Relaxed structures: P6222 TaGe2(0001) on P212121 As2O5(101)

4 cells of TaGe2(0001) on 1 of As2O5(101), with [1-100] along [010]; the film is strained by −0.8% and −1.1% in the plane and +0.6% along its normal. The learned potential PET-MAD placed the film on the substrate, for up to three pairs of terminations. DFT then relaxed up to 6 Å on each side of the interface, with the rest of the substrate held and the rest of the film rigid, and the same atoms of each slab alone.

The interface (40 As, 48 Ge, 100 O and 24 Ta atoms), relaxed in r2SCAN+rVV10:
212
Lattice="8.477 0 0 0 9.8183 0 0 0 48" pbc="T T F"
As 1.404 9.415 7.291
O 1.813 1.319 7.608
O 5.272 8.39 7.632
O 7.635 3.137 7.714
O 4.232 0.938 8.379
O 2.526 8.623 8.425
O 8.443 9.268 8.374
O 1.896 3.56 8.631
As 2.942 2.106 8.726
O 6.393 6.059 8.697
As 4.225 9.027 8.658
O 4.34 3.249 8.756
O 4.961 5.98 8.807
As 0.158 3.443 8.921
O 0.06 4.979 9.71
As 4.604 4.565 9.812
As 8.228 8.951 10.036
O 0.106 2.148 10.106
O 2.72 1.589 10.34
O 6.617 9.401 10.275
As 7.144 5.91 10.393
O 8.396 7.29 10.358
O 4.175 8.697 10.351
O 6.1 4.337 10.544
O 3.306 4.872 10.819
O 0.942 9.674 10.976
O 5.849 6.895 11.145
As 1.25 1.683 11.404
As 5.539 8.612 11.565
O 1.542 3.382 11.941
O 5.129 0.58 11.987
O 7.606 5.354 12.059
O 4.192 2.954 12.382
O 8.257 1.602 12.473
As 2.944 4.275 12.605
O 2.308 0.93 12.711
O 1.901 5.788 12.663
O 6.918 8.707 12.723
O 4.268 8.068 12.778
As 3.958 1.348 12.909
O 4.421 5.242 13.147
As 0.28 5.743 13.185
As 4.519 6.768 13.862
O 0.182 7.269 13.9
As 8.197 1.344 14.138
O 0.039 4.415 14.235
O 2.683 3.81 14.322
O 6.565 1.788 14.376
O 6.151 6.72 14.364
As 7.186 8.237 14.446
O 4.056 1.098 14.576
O 8.438 9.553 14.661
O 0.924 2.098 15.039
O 3.315 7.101 14.989
O 5.794 9.145 15.116
As 1.291 3.865 15.449
As 5.529 1.015 15.684
O 1.555 5.554 16.017
O 5.162 2.783 16.094
O 7.553 7.598 16.144
O 4.2 5.146 16.472
O 8.294 3.783 16.557
As 2.948 6.462 16.688
O 6.922 1.07 16.811
O 2.326 3.093 16.757
O 1.912 7.979 16.769
O 4.277 0.465 16.898
As 3.958 3.537 16.995
O 4.421 7.43 17.233
As 0.28 7.931 17.271
As 4.519 8.956 17.948
O 0.182 9.457 17.986
As 8.197 3.532 18.224
O 0.039 6.603 18.321
O 2.683 5.998 18.408
O 6.151 8.909 18.45
As 7.186 0.607 18.532
O 6.565 3.976 18.462
O 8.438 1.923 18.747
O 4.056 3.286 18.662
O 0.924 4.286 19.125
O 3.315 9.289 19.075
O 5.794 1.515 19.202
As 1.291 6.053 19.535
As 5.529 3.203 19.77
O 1.555 7.742 20.103
O 5.162 4.971 20.18
O 7.553 9.787 20.23
O 8.294 5.971 20.643
O 4.2 7.334 20.558
O 2.326 5.281 20.843
As 2.948 8.65 20.774
O 1.912 0.348 20.855
O 6.922 3.259 20.898
O 4.277 2.653 20.985
As 3.958 5.725 21.081
O 4.421 9.618 21.319
As 0.28 0.301 21.357
As 4.519 1.326 22.034
O 0.182 1.827 22.072
As 8.218 5.727 22.302
O 6.576 6.143 22.414
O 2.656 8.197 22.482
O 0.025 8.852 22.48
O 6.131 1.312 22.605
As 7.214 2.815 22.64
O 4.057 5.421 22.729
O 0.001 4.124 22.822
O 3.157 1.654 22.992
O 0.889 6.511 23.236
O 5.861 3.751 23.317
As 1.303 8.272 23.663
As 5.57 5.477 23.77
O 5.21 7.254 23.998
O 1.561 0.119 24.31
O 4.237 9.627 24.289
O 7.661 2.158 24.427
As 2.991 1.109 24.742
O 4.433 2.252 24.944
O 6.966 5.612 24.854
O 2.457 7.5 24.881
As 4.073 8.053 24.922
O 8.41 8.12 24.915
O 1.888 2.534 25.071
O 4.4 5.044 25.122
As 0.28 2.613 25.629
As 4.596 3.563 25.959
O 0.263 4.26 26.093
O 6.235 3.457 26.39
O 3.1 0.715 26.468
As 7.178 5.067 26.55
O 4.515 8.116 26.541
As 0.082 8.237 26.597
As 4.708 0.14 27.147
O 0.01 1.813 27.115
O 1.426 9.034 27.195
O 7.156 9.004 27.17
O 3.617 3.599 27.314
O 0.146 6.709 27.358
O 5.02 5.628 28.161
Ta 0.011 1.923 29.131
Ge 7.105 9.001 29.115
Ge 1.415 9.223 29.1
Ta 4.205 4.217 29.212
Ge 2.757 6.992 29.224
Ge 2.711 1.642 29.339
Ge 5.655 1.948 29.326
Ge 5.748 6.856 29.349
Ge 1.524 4.195 29.371
Ge 7.243 4.265 29.388
Ta 0.112 6.695 29.496
Ta 4.25 9.175 29.614
Ta 6.314 0.527 31.542
Ge 3.572 5.554 31.506
Ge 0.649 0.573 31.553
Ge 4.913 3.016 31.596
Ge 7.816 3.053 31.61
Ge 0.747 5.398 31.636
Ta 6.398 5.484 31.647
Ge 7.803 7.953 31.646
Ge 3.484 0.625 31.674
Ta 2.103 7.945 31.705
Ge 4.945 7.873 31.719
Ta 2.129 3.014 31.76
Ta 2.086 0.598 33.908
Ge 4.936 0.604 33.878
Ge 7.784 0.554 33.856
Ge 3.577 3.014 33.924
Ta 6.359 3.029 33.893
Ge 0.675 3.063 33.932
Ta 2.158 5.476 33.902
Ge 4.926 5.504 33.873
Ge 7.813 5.453 33.888
Ge 3.558 7.911 33.921
Ta 6.369 7.941 33.931
Ge 0.676 7.979 33.904
Ta 0.009 1.806 36.17
Ge 2.859 1.806 36.173
Ge 5.635 1.804 36.173
Ge 1.397 4.258 36.173
Ta 4.248 4.26 36.17
Ge 7.097 4.26 36.173
Ta 0.009 6.715 36.17
Ge 2.859 6.715 36.173
Ge 5.635 6.713 36.173
Ge 1.397 9.168 36.173
Ta 4.248 9.169 36.17
Ge 7.097 9.169 36.173
Ge 0.671 0.558 38.415
Ge 3.588 0.598 38.414
Ta 6.368 0.579 38.406
Ta 2.129 3.033 38.406
Ge 4.91 3.013 38.415
Ge 7.827 3.053 38.414
Ge 0.671 5.467 38.415
Ge 3.588 5.507 38.414
Ta 6.368 5.488 38.406
Ta 2.129 7.943 38.406
Ge 4.91 7.922 38.415
Ge 7.827 7.962 38.414
Ta 2.132 0.584 40.514
Ta 6.371 3.039 40.514
Ta 2.132 5.493 40.514
Ta 6.371 7.948 40.514
Ge 4.962 0.565 40.77
Ge 7.772 0.611 40.769
Ge 0.724 3.019 40.77
Ge 3.533 3.065 40.769
Ge 4.962 5.474 40.77
Ge 7.772 5.52 40.769
Ge 0.724 7.928 40.77
Ge 3.533 7.975 40.769

The strained slab of P6222 TaGe2(0001) alone (48 Ge and 24 Ta atoms), relaxed in r2SCAN+rVV10:
72
Lattice="8.477 0 0 0 9.8183 0 0 0 25.6" pbc="T T F"
Ge 1.808 3.784 6.617
Ge 2.46 7.247 6.627
Ge 3.053 1.674 6.883
Ge 1.214 9.363 6.898
Ge 5.92 2.018 7.008
Ge 7.105 4.453 6.973
Ge 5.629 6.591 6.973
Ge 6.816 9.018 7.003
Ta 0.096 1.9 7.305
Ta 4.341 4.265 7.3
Ta 8.397 6.779 7.301
Ta 4.167 9.143 7.307
Ge 0.758 5.451 9.319
Ge 3.498 5.591 9.317
Ge 0.703 0.544 9.381
Ta 6.367 0.611 9.444
Ge 3.553 0.682 9.379
Ta 2.123 3.046 9.381
Ge 4.956 2.992 9.406
Ge 7.784 3.175 9.372
Ge 4.95 7.867 9.374
Ta 2.134 7.996 9.385
Ge 7.778 8.049 9.407
Ta 6.366 5.52 9.48
Ge 4.922 0.626 11.647
Ge 7.812 0.599 11.649
Ge 3.56 3.044 11.632
Ge 0.691 3.083 11.624
Ge 4.894 5.538 11.634
Ge 7.839 5.505 11.634
Ge 0.696 7.999 11.633
Ge 3.566 7.96 11.627
Ta 2.128 0.612 11.675
Ta 6.37 3.07 11.683
Ta 2.128 5.522 11.688
Ta 6.364 7.973 11.684
Ta 0.009 1.84 13.926
Ge 2.859 1.84 13.928
Ge 5.635 1.838 13.928
Ge 1.397 4.293 13.928
Ta 4.248 4.294 13.926
Ge 7.097 4.295 13.928
Ta 0.009 6.749 13.926
Ge 2.859 6.749 13.928
Ge 5.635 6.747 13.928
Ge 1.397 9.202 13.928
Ta 4.248 9.204 13.926
Ge 7.097 9.204 13.928
Ge 0.671 0.593 16.171
Ge 3.588 0.632 16.17
Ta 6.368 0.613 16.161
Ge 4.91 3.047 16.171
Ta 2.129 3.068 16.161
Ge 7.827 3.087 16.17
Ge 0.671 5.502 16.171
Ge 3.588 5.542 16.17
Ta 6.368 5.522 16.161
Ta 2.129 7.977 16.161
Ge 4.91 7.956 16.171
Ge 7.827 7.996 16.17
Ta 2.132 0.619 18.269
Ta 6.371 3.073 18.269
Ta 2.132 5.528 18.269
Ta 6.371 7.982 18.269
Ge 4.962 0.599 18.525
Ge 7.772 0.645 18.525
Ge 0.724 3.053 18.525
Ge 3.533 3.1 18.525
Ge 4.962 5.508 18.525
Ge 7.772 5.554 18.525
Ge 0.724 7.962 18.525
Ge 3.533 8.009 18.525
